Relaxed structures: Ge/In0.25Al0.75As on GaAs(110)

Each layer is strained to the substrate's lattice, and an alloy is one quasirandom cell.

A superlattice of the two layers (Al24As32Ge64In8), relaxed in r2SCAN:
128
Lattice="7.9917 0 0 0 11.302 0 0 0 32.5206" pbc="T T T"
Ge 1.999 4.263 0.937
Ge 5.996 9.937 0.927
Ge 0.001 0.04 1.031
Ge 3.996 0.039 1.007
Ge 5.993 4.273 0.954
Ge 0.003 5.679 1.009
Ge 3.994 5.679 1.017
Ge 1.997 9.934 0.958
Ge 0 1.53 2.973
Ge 3.997 1.527 2.962
Ge 1.999 2.94 2.986
Ge 5.994 2.941 2.993
Ge 0.002 7.173 2.96
Ge 3.995 7.173 2.963
Ge 2 8.589 2.989
Ge 5.994 8.587 2.967
Ge 0 0.098 4.96
Ge 3.997 0.098 4.959
Ge 2 4.34 4.986
Ge 5.994 4.341 4.989
Ge 0.001 5.753 4.963
Ge 3.997 5.752 4.962
Ge 1.999 9.987 4.988
Ge 5.995 9.984 4.977
Ge 0 1.515 6.957
Ge 3.998 1.512 6.965
Ge 1.999 2.927 6.981
Ge 5.994 2.928 6.98
Ge 0.001 7.163 6.967
Ge 3.997 7.163 6.963
Ge 1.999 8.576 6.981
Ge 5.994 8.576 6.981
Ge 0 0.1 8.949
Ge 3.998 0.1 8.969
Ge 2 4.34 8.98
Ge 5.994 4.341 8.976
Ge 0.001 5.755 8.972
Ge 3.997 5.757 8.965
Ge 1.998 9.993 8.972
Ge 5.996 9.988 8.984
Ge 0 1.507 10.942
Ge 3.998 1.511 10.972
Ge 1.997 2.921 10.974
Ge 5.997 2.923 10.968
Ge 0.003 7.168 10.976
Ge 3.995 7.182 10.957
Ge 1.996 8.59 10.973
Ge 5.998 8.587 10.998
Ge 0.003 0.118 12.949
Ge 5.986 4.37 12.939
Ge 3.994 5.769 12.943
Ge 3.995 0.124 12.99
Ge 2.008 4.354 12.96
Ge 0.004 5.763 12.981
Ge 2.002 10.008 12.97
Ge 5.992 10.011 13.006
Ge 7.984 1.549 14.92
Ge 2.027 2.891 14.922
Ge 5.968 2.901 14.883
Ge 2.011 8.487 14.886
Ge 5.982 8.487 14.936
Ge 4.009 1.452 15.05
Ge 0.002 7.107 15.026
Ge 3.995 7.081 14.994
As 5.994 4.233 16.938
As 2.076 9.802 16.931
As 1.998 4.259 16.967
Al 4.008 5.648 17.003
Al 7.979 5.649 17.014
Al 4.023 11.231 17.01
In 7.955 11.285 16.963
As 5.908 9.697 17.075
As 3.994 1.113 19.14
In 2.02 2.77 19.123
In 5.971 2.768 19.115
As 4.086 6.839 19.149
As 7.9 6.859 19.149
Al 5.981 8.345 19.143
In 2.007 8.38 19.116
As 0.001 1.202 19.239
Al 4.005 5.591 21.239
Al 7.978 5.586 21.242
As 5.991 9.746 21.193
Al 4.013 11.186 21.242
As 2.007 4.229 21.278
As 5.98 4.207 21.284
As 1.997 9.832 21.288
Al 7.971 11.183 21.25
As 4.008 1.317 23.25
As 7.982 1.403 23.159
Al 2.017 2.757 23.224
Al 5.976 2.756 23.225
As 3.996 6.973 23.244
Al 2.008 8.365 23.225
Al 5.981 8.369 23.226
As 7.989 6.993 23.251
As 1.997 4.208 25.195
As 5.993 4.186 25.19
As 2.088 9.755 25.194
Al 4.007 5.581 25.265
Al 7.979 5.585 25.261
As 5.897 9.664 25.29
Al 4.016 11.189 25.26
In 7.965 11.212 25.288
As 3.995 1.129 27.358
In 2.025 2.791 27.377
In 5.967 2.789 27.385
As 4.088 6.826 27.385
As 7.899 6.857 27.362
Al 5.978 8.343 27.357
In 2.011 8.369 27.38
As 0.001 1.227 27.512
As 5.992 9.738 29.392
As 2.003 4.239 29.534
Al 4.01 5.597 29.497
Al 7.976 5.593 29.467
As 1.999 9.829 29.534
Al 4.016 11.177 29.45
Al 7.97 11.171 29.508
As 5.988 4.207 29.561
As 4.003 1.357 31.432
As 7.986 1.355 31.47
Al 1.999 2.779 31.491
Al 5.994 2.779 31.526
As 3.998 7.043 31.484
As 7.99 7.034 31.466
Al 1.996 8.444 31.53
Al 5.996 8.453 31.48
